Relaxed point defects in SeMg5S4 (R-3m)

Each is one defect in a periodic cell, named by the atoms that it adds and removes. Nearby atoms may have rearranged, and its site needn't be the most stable one. Unless it was free, the lattice is the bulk crystal's, which may come from another functional.

One Se vacancy (Mg80S64Se15, charge +2), relaxed in r2SCAN+rVV10:
159
Lattice="-14.7095 0 0 -7.3547 -12.7388 0 -7.3547 4.2463 15.45" pbc="T T T"
Se -9.144 -9.644 -0.001
Se -5.567 -9.641 0.001
Se -11.032 -6.37 0
Se -7.356 -6.385 0.015
Se -3.678 -6.37 0
Se -9.208 -3.177 0.015
Se -5.503 -3.178 0.014
Se -12.921 -3.096 0.001
Se -1.788 -3.098 0
Se -11.134 -0.001 0
Se -7.355 0 0
Se -3.576 0.001 0
Mg -18.375 -10.608 1.617
Mg -14.71 -10.61 1.606
Mg -11.045 -10.609 1.617
Mg -16.544 -7.433 1.606
Mg -12.876 -7.434 1.606
Mg -9.201 -7.416 1.625
Mg -5.511 -7.414 1.625
Mg -14.71 -4.26 1.616
Mg -11.022 -4.26 1.626
Mg -3.689 -4.26 1.626
Mg -7.356 -4.246 1.621
Mg -9.178 -1.064 1.625
Mg -5.534 -1.064 1.625
Mg -7.356 -10.442 1.751
Mg -12.722 -1.148 1.751
Mg -1.989 -1.148 1.751
S -20.266 -11.699 3.095
S -16.558 -11.681 3.133
S -12.864 -11.681 3.132
S -9.155 -11.7 3.093
S -18.396 -8.498 3.131
S -14.711 -8.493 3.126
S -11.026 -8.497 3.132
S -16.549 -5.299 3.132
S -12.873 -5.299 3.132
S -14.711 -2.078 3.094
S -7.356 -2.125 3.15
S -7.357 -8.453 3.185
S -9.193 -5.308 3.151
S -5.52 -5.306 3.151
S -11 -2.143 3.185
S -3.712 -2.143 3.184
Mg -22.064 -10.622 4.724
Mg -18.379 -10.611 4.675
Mg -14.709 -10.612 4.664
Mg -11.041 -10.612 4.674
Mg -20.212 -7.419 4.689
Mg -16.544 -7.434 4.663
Mg -12.875 -7.434 4.663
Mg -9.207 -7.419 4.689
Mg -18.391 -4.265 4.688
Mg -14.709 -4.256 4.674
Mg -11.028 -4.266 4.689
Mg -7.355 -4.247 4.686
Mg -16.543 -1.06 4.724
Mg -12.875 -1.059 4.725
Mg -9.175 -1.057 4.689
Mg -5.534 -1.057 4.689
S -23.906 -9.561 6.193
S -20.222 -9.561 6.194
S -16.546 -9.555 6.186
S -12.87 -9.554 6.186
S -22.063 -6.373 6.203
S -18.38 -6.373 6.197
S -14.709 -6.372 6.186
S -11.037 -6.374 6.198
S -20.222 -3.185 6.203
S -16.54 -3.186 6.193
S -12.877 -3.186 6.193
S -9.194 -3.185 6.203
S -18.382 0.005 6.193
S -14.708 -0.002 6.213
S -11.033 0.005 6.193
S -7.354 0.005 6.198
Mg -14.709 -10.617 7.705
Mg -20.228 -7.426 7.725
Mg -16.551 -7.43 7.705
Mg -12.869 -7.43 7.705
Mg -9.191 -7.426 7.725
Mg -18.393 -4.247 7.725
Mg -14.71 -4.247 7.725
Mg -11.027 -4.246 7.725
Mg -7.355 -4.246 7.725
Mg -16.55 -1.063 7.744
Mg -12.869 -1.063 7.744
Mg -9.191 -1.067 7.725
Mg -5.519 -1.066 7.724
Mg -14.71 2.125 7.744
Mg -11.032 2.123 7.725
Mg -3.678 2.123 7.725
S -14.711 -8.491 9.236
S -20.225 -5.308 9.246
S -9.197 -5.308 9.247
S -7.356 -2.12 9.247
S -22.065 -8.498 9.251
S -18.386 -8.498 9.256
S -11.037 -8.498 9.257
S -16.543 -5.307 9.256
S -12.879 -5.306 9.256
S -18.383 -2.119 9.251
S -14.711 -2.122 9.264
S -11.04 -2.12 9.252
S -16.549 1.061 9.264
S -12.873 1.063 9.264
S -9.198 1.068 9.255
S -5.513 1.069 9.256
Mg -16.544 -7.434 10.725
Mg -12.877 -7.433 10.726
Mg -7.356 2.13 10.725
Mg -23.885 -7.436 10.761
Mg -20.244 -7.436 10.761
Mg -22.064 -4.246 10.764
Mg -18.392 -4.227 10.761
Mg -14.71 -4.237 10.776
Mg -11.028 -4.227 10.761
Mg -20.212 -1.074 10.761
Mg -16.544 -1.059 10.786
Mg -12.876 -1.058 10.787
Mg -9.208 -1.074 10.761
Mg -18.379 2.119 10.776
Mg -14.71 2.119 10.786
Mg -11.04 2.118 10.775
S -25.707 -6.35 12.266
S -22.063 -6.368 12.3
S -18.42 -6.35 12.264
S -23.899 -3.187 12.299
S -20.227 -3.185 12.299
S -16.547 -3.194 12.318
S -12.87 -3.194 12.318
S -22.063 -0.04 12.265
S -18.393 0.004 12.318
S -14.709 0 12.324
S -11.024 0.005 12.318
S -16.555 3.188 12.318
S -12.862 3.188 12.317
S -14.708 -6.415 12.356
S -20.265 3.207 12.357
S -9.154 3.206 12.355
Mg -27.43 -7.344 13.699
Mg -16.698 -7.345 13.699
Mg -22.064 1.949 13.699
Mg -23.886 -7.429 13.825
Mg -20.242 -7.429 13.825
Mg -25.73 -4.233 13.824
Mg -22.063 -4.247 13.828
Mg -18.398 -4.233 13.824
Mg -14.71 -4.233 13.834
Mg -23.908 -1.079 13.824
Mg -20.219 -1.077 13.825
Mg -16.543 -1.059 13.844
Mg -12.876 -1.06 13.844
Mg -18.374 2.116 13.833
Mg -14.709 2.117 13.844
Mg -11.044 2.115 13.833
Se -23.917 -5.315 15.435
Se -20.212 -5.316 15.435
Se -22.064 -2.108 15.435

One S vacancy (Mg80S63Se16, charge +2), relaxed in r2SCAN+rVV10:
159
Lattice="-14.7095 0 0 -7.3547 -12.7388 0 -7.3547 4.2463 15.45" pbc="T T T"
Se -12.877 -9.55 0.01
Se -16.541 -9.55 0.01
Se -14.709 -6.377 0.009
Se -14.71 -12.658 0.061
Se -18.317 -6.411 0.061
Se -11.099 -6.409 0.062
Mg -18.386 -10.615 1.613
Mg -11.034 -10.615 1.613
Mg -7.355 -10.621 1.594
Mg -9.196 -7.442 1.611
Mg -5.514 -7.442 1.61
Mg -14.71 -4.248 1.613
Mg -11.042 -4.243 1.611
Mg -7.354 -4.246 1.594
Mg -3.667 -4.243 1.611
Mg -12.875 -1.06 1.594
Mg -9.202 -1.055 1.61
Mg -5.508 -1.054 1.611
Mg -1.835 -1.059 1.594
Mg -14.71 -10.576 1.657
Mg -16.515 -7.45 1.657
Mg -12.904 -7.45 1.656
S -20.228 -11.679 3.127
S -9.193 -11.678 3.127
S -7.356 -8.485 3.114
S -9.191 -5.306 3.101
S -5.52 -5.307 3.102
S -14.711 -2.121 3.127
S -11.026 -2.127 3.114
S -7.356 -2.126 3.102
S -3.685 -2.127 3.115
S -16.553 -11.672 3.151
S -12.868 -11.672 3.151
S -18.386 -8.498 3.151
S -14.71 -8.492 3.172
S -11.035 -8.498 3.151
S -16.543 -5.306 3.151
S -12.878 -5.307 3.152
Mg -22.064 -10.616 4.645
Mg -7.354 -4.247 4.645
Mg -16.549 -1.063 4.645
Mg -12.87 -1.063 4.645
Mg -18.388 -10.617 4.668
Mg -14.709 -10.622 4.688
Mg -11.03 -10.617 4.668
Mg -20.226 -7.43 4.654
Mg -16.553 -7.428 4.689
Mg -12.865 -7.429 4.688
Mg -9.193 -7.43 4.653
Mg -18.388 -4.247 4.654
Mg -14.709 -4.245 4.668
Mg -11.03 -4.247 4.653
Mg -9.192 -1.063 4.653
Mg -5.516 -1.064 4.653
S -23.9 -9.563 6.197
S -20.226 -9.563 6.198
S -16.551 -9.557 6.208
S -12.866 -9.557 6.208
S -22.063 -6.369 6.166
S -18.385 -6.371 6.189
S -14.708 -6.366 6.208
S -11.032 -6.371 6.188
S -20.225 -3.186 6.167
S -16.541 -3.18 6.198
S -12.876 -3.18 6.197
S -9.191 -3.187 6.166
S -18.378 0.002 6.198
S -14.708 -0.001 6.187
S -11.039 0.001 6.197
S -7.353 0 6.188
Mg -22.064 -10.626 7.679
Mg -18.383 -10.614 7.719
Mg -14.709 -10.607 7.726
Mg -11.035 -10.613 7.719
Mg -20.209 -7.418 7.692
Mg -16.54 -7.435 7.726
Mg -12.878 -7.436 7.726
Mg -9.21 -7.418 7.692
Mg -18.39 -4.267 7.692
Mg -14.709 -4.25 7.719
Mg -11.029 -4.267 7.692
Mg -7.355 -4.246 7.691
Mg -16.538 -1.056 7.679
Mg -12.879 -1.056 7.679
Mg -9.174 -1.054 7.692
Mg -5.535 -1.054 7.692
S -22.065 -8.429 9.19
S -20.233 -5.303 9.233
S -9.188 -5.303 9.233
S -18.44 -2.153 9.191
S -10.98 -2.153 9.19
S -7.356 -2.13 9.233
S -18.399 -8.494 9.255
S -14.71 -8.492 9.263
S -11.022 -8.494 9.256
S -16.552 -5.296 9.255
S -12.868 -5.296 9.255
S -14.71 -2.075 9.329
S -16.509 1.039 9.329
S -12.912 1.039 9.327
S -9.202 1.054 9.255
S -5.509 1.054 9.255
Mg -16.757 -1.182 10.656
Mg -12.662 -1.181 10.655
Mg -14.71 2.366 10.655
Mg -23.909 -7.395 10.757
Mg -20.219 -7.396 10.757
Mg -16.546 -7.432 10.771
Mg -12.872 -7.431 10.771
Mg -18.414 -4.269 10.757
Mg -14.709 -4.256 10.768
Mg -11.005 -4.268 10.757
Mg -22.064 -4.245 10.765
Mg -20.259 -1.073 10.758
Mg -9.16 -1.073 10.758
Mg -18.395 2.129 10.768
Mg -11.023 2.128 10.768
Mg -7.354 2.125 10.771
S -25.739 -6.37 12.303
S -22.063 -6.375 12.299
S -18.385 -6.371 12.303
S -14.707 -6.361 12.3
S -23.906 -3.183 12.299
S -20.219 -3.183 12.3
S -16.538 -3.13 12.301
S -12.878 -3.128 12.3
S -22.062 -0.001 12.303
S -18.332 -0.021 12.301
S -11.084 -0.022 12.301
S -16.502 3.149 12.301
S -12.914 3.148 12.301
S -20.216 3.18 12.3
S -9.199 3.179 12.3
Mg -27.582 -7.433 13.839
Mg -23.905 -7.396 13.845
Mg -20.222 -7.396 13.845
Mg -16.544 -7.434 13.839
Mg -25.712 -4.267 13.845
Mg -18.414 -4.268 13.845
Mg -14.708 -4.266 13.838
Mg -22.063 -4.247 13.841
Mg -23.87 -1.077 13.844
Mg -20.256 -1.077 13.845
Mg -22.063 2.125 13.839
Mg -18.402 2.133 13.839
Mg -11.014 2.132 13.839
Mg -16.761 -1.185 13.962
Mg -12.656 -1.185 13.964
Mg -14.708 2.369 13.964
Se -14.709 -2.085 15.345
Se -16.515 1.042 15.346
Se -25.73 -8.493 15.433
Se -18.398 -8.494 15.433
Se -14.709 -8.493 15.434
Se -16.552 -5.298 15.434
Se -12.866 -5.298 15.433
Se -12.901 1.043 15.35
Se -20.218 1.052 15.434
Se -9.199 1.052 15.434

One Mg vacancy (Mg79S64Se16, charge -2), relaxed in r2SCAN+rVV10:
159
Lattice="-14.7095 0 0 -7.3547 -12.7388 0 -7.3547 4.2463 15.45" pbc="T T T"
Se -18.382 -12.734 -0.001
Se -11.037 -12.733 -0.001
Se -20.219 -9.552 -0.001
Se -9.201 -9.553 -0.001
Se -7.356 -6.345 0.021
Se -16.546 -3.192 -0.001
Se -12.874 -3.193 -0.001
Se -9.173 -3.197 0.021
Se -5.536 -3.196 0.018
Se 0 0 0.001
Mg -18.378 -10.609 1.614
Mg -14.711 -10.617 1.612
Mg -11.044 -10.61 1.615
Mg -7.356 -10.603 1.609
Mg -16.551 -7.43 1.612
Mg -12.871 -7.43 1.612
Mg -9.215 -7.404 1.608
Mg -5.498 -7.403 1.608
Mg -14.711 -4.259 1.615
Mg -11.02 -4.277 1.609
Mg -3.693 -4.277 1.608
Mg -12.861 -1.068 1.609
Mg -9.161 -1.058 1.608
Mg -5.55 -1.058 1.608
Mg -1.85 -1.068 1.609
Mg -7.357 -4.247 1.98
S -20.231 -11.679 3.136
S -16.555 -11.667 3.141
S -12.868 -11.668 3.141
S -9.192 -11.679 3.136
S -18.383 -8.502 3.141
S -14.712 -8.493 3.142
S -11.04 -8.502 3.142
S -7.357 -8.496 3.129
S -9.283 -5.358 3.095
S -5.43 -5.358 3.094
S -16.539 -5.308 3.141
S -12.884 -5.308 3.141
S -14.711 -2.119 3.136
S -11.037 -2.121 3.129
S -3.676 -2.121 3.129
S -7.356 -2.022 3.094
Mg -22.065 -10.602 4.668
Mg -18.387 -10.617 4.666
Mg -14.71 -10.631 4.666
Mg -11.033 -10.616 4.666
Mg -20.267 -7.361 4.666
Mg -16.562 -7.425 4.666
Mg -12.859 -7.424 4.666
Mg -9.153 -7.361 4.666
Mg -18.469 -4.248 4.665
Mg -14.71 -4.247 4.666
Mg -10.951 -4.246 4.666
Mg -16.561 -1.07 4.668
Mg -12.858 -1.07 4.668
Mg -9.153 -1.133 4.666
Mg -5.557 -1.134 4.665
S -23.91 -9.563 6.191
S -20.218 -9.564 6.191
S -16.545 -9.554 6.2
S -12.873 -9.554 6.2
S -22.063 -6.465 6.239
S -18.381 -6.374 6.203
S -14.709 -6.374 6.2
S -11.037 -6.374 6.203
S -16.536 -3.188 6.191
S -12.881 -3.188 6.191
S -20.143 -3.139 6.239
S -9.274 -3.139 6.239
S -18.382 0.009 6.191
S -14.708 -0.001 6.192
S -11.035 0.009 6.191
S -7.353 0.005 6.203
Mg -7.353 -4.247 7.369
Mg -22.065 -10.613 7.717
Mg -23.871 -7.435 7.712
Mg -20.258 -7.436 7.712
Mg -16.558 -7.426 7.719
Mg -12.862 -7.426 7.72
Mg -18.399 -4.217 7.712
Mg -14.71 -4.237 7.716
Mg -11.019 -4.216 7.711
Mg -20.205 -1.088 7.711
Mg -16.551 -1.063 7.717
Mg -12.869 -1.063 7.717
Mg -9.213 -1.088 7.711
Mg -18.379 2.119 7.717
Mg -11.041 2.118 7.716
Mg -7.355 2.112 7.72
S -20.219 -5.312 9.229
S -9.204 -5.312 9.231
S -7.356 -2.113 9.23
S -22.066 -8.519 9.282
S -18.388 -8.496 9.252
S -14.711 -8.491 9.254
S -11.034 -8.496 9.252
S -16.546 -5.304 9.253
S -12.876 -5.305 9.252
S -18.365 -2.109 9.283
S -14.711 -2.117 9.255
S -11.057 -2.108 9.282
S -16.545 1.06 9.254
S -12.876 1.06 9.254
S -9.198 1.065 9.252
S -5.514 1.065 9.252
Mg -22.065 -4.246 10.66
Mg -23.905 -7.418 10.761
Mg -20.225 -7.418 10.761
Mg -16.545 -7.432 10.778
Mg -12.875 -7.432 10.778
Mg -18.398 -4.253 10.761
Mg -11.023 -4.253 10.761
Mg -14.71 -4.245 10.784
Mg -20.237 -1.066 10.76
Mg -16.549 -1.061 10.789
Mg -12.871 -1.061 10.789
Mg -9.183 -1.066 10.76
Mg -18.386 2.123 10.783
Mg -14.71 2.124 10.789
Mg -11.034 2.123 10.783
Mg -7.355 2.128 10.778
S -25.743 -6.372 12.302
S -22.063 -6.361 12.279
S -18.383 -6.372 12.302
S -14.708 -6.366 12.314
S -23.895 -3.19 12.279
S -20.232 -3.19 12.279
S -16.545 -3.187 12.309
S -12.873 -3.187 12.309
S -22.063 0.002 12.302
S -18.386 0.003 12.309
S -14.708 0 12.308
S -11.03 0.003 12.309
S -20.221 3.183 12.314
S -16.551 3.183 12.309
S -12.866 3.183 12.309
S -9.196 3.182 12.313
Mg -27.578 -7.43 13.845
Mg -23.9 -7.428 13.824
Mg -20.228 -7.428 13.824
Mg -16.549 -7.43 13.845
Mg -25.737 -4.246 13.824
Mg -22.064 -4.247 13.794
Mg -18.391 -4.246 13.824
Mg -23.901 -1.067 13.824
Mg -20.227 -1.067 13.824
Mg -22.064 2.12 13.845
Mg -14.709 -4.212 13.868
Mg -16.536 -1.055 13.867
Mg -12.883 -1.055 13.868
Mg -18.357 2.105 13.867
Mg -14.709 2.109 13.867
Mg -11.061 2.106 13.867
Se -22.064 -8.465 15.407
Se -23.899 -5.305 15.434
Se -20.231 -5.305 15.434
Se -25.718 -2.137 15.407
Se -22.065 -2.129 15.434
Se -18.412 -2.137 15.408
